Relaxed structures: Fm-3m ScSb(100) on P42/mnm SnO2(110)

5 cells of ScSb(100) on 4 of SnO2(110), with [031] along [1-12]; the film is strained by +2.4% and −2.4% in the plane and +0.2% along its normal. The learned potential PET-MAD placed the film on the substrate, for up to three pairs of terminations. DFT then relaxed up to 6 Å on each side of the interface, with the rest of the substrate held and the rest of the film rigid, and the same atoms of each slab alone.

The interface (96 O, 20 Sb, 20 Sc and 48 Sn atoms), relaxed in r2SCAN+rVV10:
184
Lattice="6.4097 6.7203 0 -6.4097 6.7203 0 0 0 44.8" pbc="T T F"
O -0.001 0 7.187
O -3.206 6.721 7.187
O -0.001 6.721 7.187
O 3.204 6.721 7.187
O -1.602 2.111 8.36
O 1.602 2.111 8.36
O -1.603 4.6 8.357
O 1.602 4.6 8.357
Sn -4.808 6.716 8.352
Sn -1.603 6.716 8.352
Sn 1.602 6.716 8.352
Sn 4.807 6.716 8.352
O -1.602 8.831 8.36
O 1.602 8.831 8.36
O -1.603 11.32 8.357
O 1.602 11.32 8.357
Sn -0.001 3.356 8.623
Sn -3.206 10.076 8.623
Sn -0.001 10.076 8.623
Sn 3.204 10.076 8.623
O -3.203 6.716 9.8
O 0.001 6.716 9.8
O 3.206 6.716 9.8
O 0.001 13.437 9.8
O -0.001 3.359 10.616
O 3.204 3.359 10.616
O 0 10.08 10.616
O 3.204 10.08 10.616
Sn -3.205 6.718 11.846
Sn 0 6.718 11.846
Sn 3.205 6.718 11.846
Sn 0 13.438 11.846
Sn -1.603 3.358 11.935
Sn 1.602 3.358 11.935
O -4.807 5.403 11.894
O -1.602 5.403 11.894
O 1.602 5.403 11.894
O 4.807 5.403 11.894
O -4.807 8.033 11.893
O -1.602 8.033 11.893
O 1.602 8.033 11.893
O 4.807 8.033 11.893
Sn -1.603 10.078 11.935
Sn 1.602 10.078 11.935
O -3.205 3.36 13.192
O 0 3.36 13.192
O 3.205 3.36 13.192
O 0 10.08 13.192
O 0 0 13.94
O -3.205 6.72 13.94
O 0 6.72 13.94
O 3.205 6.72 13.94
O -1.602 2.054 15.246
O 1.602 2.054 15.246
Sn -3.205 3.36 15.246
Sn 0 3.36 15.246
Sn 3.205 3.36 15.246
O -1.602 4.666 15.246
O 1.602 4.666 15.246
Sn -4.807 6.72 15.246
Sn -1.602 6.72 15.246
Sn 1.602 6.72 15.246
Sn 4.807 6.72 15.246
O -1.602 8.774 15.246
O 1.602 8.774 15.246
Sn 0 10.08 15.246
O -1.602 11.386 15.246
O 1.602 11.386 15.246
O 0 0 16.552
O -3.205 6.72 16.552
O 0 6.72 16.552
O 3.205 6.72 16.552
O -3.205 3.36 17.3
O 0 3.36 17.3
O 3.205 3.36 17.3
O 0 10.08 17.3
Sn 0 0 18.606
Sn -1.602 3.36 18.606
Sn 1.602 3.36 18.606
O -4.807 5.414 18.606
O -1.602 5.414 18.606
O 1.602 5.414 18.606
O 4.807 5.414 18.606
Sn -3.205 6.72 18.606
Sn 0 6.72 18.606
Sn 3.205 6.72 18.606
O -4.807 8.026 18.606
O -1.602 8.026 18.606
O 1.602 8.026 18.606
O 4.807 8.026 18.606
Sn -1.602 10.08 18.606
Sn 1.602 10.08 18.606
O -3.205 3.36 19.913
O 0 3.36 19.913
O 3.205 3.36 19.913
O 0 10.08 19.913
O 0 0 20.66
O -3.205 6.72 20.66
O 0 6.72 20.66
O 3.205 6.72 20.66
Sn -3.205 3.36 21.945
O -1.598 2.05 21.968
O 1.606 2.051 21.976
Sn 0.003 3.356 21.955
Sn 3.205 3.36 21.977
O -1.597 4.666 21.985
O 1.605 4.666 21.993
Sn -4.804 6.721 21.959
Sn -1.619 6.72 21.954
Sn 1.619 6.721 21.953
Sn 4.804 6.719 21.959
O -1.605 8.775 21.993
O 1.598 8.775 21.984
Sn -0.002 10.084 21.955
O -1.606 11.389 21.976
O 1.599 11.39 21.967
O 0.001 6.72 23.217
O 0 -0.001 23.291
O -3.236 6.699 23.318
O 3.236 6.738 23.317
O -0.005 3.271 24.022
O 3.204 3.363 24.048
O 3.204 10.079 23.989
O 0.006 10.169 24.023
O 1.573 5.407 25.223
Sn -0.001 6.72 25.205
O -1.574 8.034 25.218
Sn 0.001 0.001 25.307
Sn -1.603 3.367 25.294
O -1.593 5.445 25.326
O 1.594 7.993 25.334
Sn 1.602 10.072 25.296
Sn 1.586 3.378 25.353
O 4.836 5.392 25.45
Sn 3.192 6.679 25.397
Sn -3.19 6.759 25.398
O -4.833 8.048 25.445
Sn -1.586 10.062 25.353
O -4.831 5.436 25.643
O 4.83 8.003 25.637
O -3.204 3.363 26.556
O -0.061 3.687 26.64
O 0.06 9.75 26.64
O -3.205 10.078 26.666
Sc -0.442 4.477 28.474
Sb 1.96 6.199 28.468
Sb -1.959 7.222 28.455
Sc 0.445 8.945 28.47
Sc -3.205 10.073 28.655
Sb 3.207 10.068 28.726
Sb 0.731 1.831 28.865
Sc -4.516 5.978 28.908
Sc 4.519 7.44 28.912
Sb -0.729 11.587 28.871
Sb -0.638 4.696 31.604
Sc 1.908 6.048 31.606
Sc -1.906 7.372 31.607
Sb 0.64 8.724 31.602
Sc 0.652 2.02 31.713
Sb -3.204 10.07 31.702
Sc -0.649 11.399 31.715
Sb -4.458 6.017 31.767
Sb 4.461 7.405 31.77
Sc 3.206 10.071 31.77
Sb 0.642 2.007 34.583
Sb 1.924 6.039 34.583
Sb -1.922 7.383 34.583
Sb 3.206 10.071 34.583
Sb -0.64 11.415 34.583
Sc -0.638 4.693 34.678
Sc -4.484 6.037 34.678
Sc 4.49 7.381 34.678
Sc 0.644 8.725 34.678
Sc -3.202 10.069 34.678
Sc 0.64 2.011 37.409
Sc 1.922 6.044 37.409
Sc -1.924 7.388 37.409
Sc 3.204 10.076 37.409
Sc -0.642 11.42 37.409
Sb -0.64 4.697 37.712
Sb -4.486 6.041 37.712
Sb 4.488 7.385 37.712
Sb 0.642 8.729 37.712
Sb -3.204 10.073 37.712

The strained slab of Fm-3m ScSb(100) alone (20 Sb and 20 Sc atoms), relaxed in r2SCAN+rVV10:
40
Lattice="6.4097 6.7203 0 -6.4097 6.7203 0 0 0 22.4" pbc="T T F"
Sb 0.658 2.016 6.675
Sb -3.188 3.36 6.675
Sb 1.94 6.048 6.675
Sb -1.906 7.392 6.675
Sb -0.624 11.424 6.675
Sc -0.625 4.704 6.947
Sc -4.47 6.048 6.947
Sc 4.503 7.392 6.947
Sc 0.657 8.736 6.947
Sc -3.188 10.08 6.947
Sc 0.658 2.012 9.672
Sc -3.188 3.356 9.672
Sc 1.94 6.044 9.672
Sc -1.906 7.388 9.672
Sc -0.624 11.42 9.672
Sb -0.624 4.7 9.794
Sb -4.47 6.044 9.794
Sb 4.504 7.388 9.794
Sb 0.658 8.732 9.794
Sb -3.188 10.076 9.794
Sb 0.658 2.007 12.627
Sb -3.187 3.351 12.627
Sb 1.94 6.039 12.627
Sb -1.905 7.383 12.627
Sb -0.624 11.415 12.627
Sc -0.622 4.693 12.721
Sc -4.468 6.037 12.721
Sc 4.506 7.381 12.721
Sc 0.66 8.725 12.721
Sc -3.186 10.069 12.721
Sc 0.656 2.011 15.453
Sc -3.19 3.356 15.453
Sc 1.938 6.044 15.453
Sc -1.908 7.388 15.453
Sc -0.626 11.42 15.453
Sb -0.624 4.697 15.756
Sb -4.47 6.041 15.756
Sb 4.504 7.385 15.756
Sb 0.658 8.729 15.756
Sb -3.188 10.073 15.756
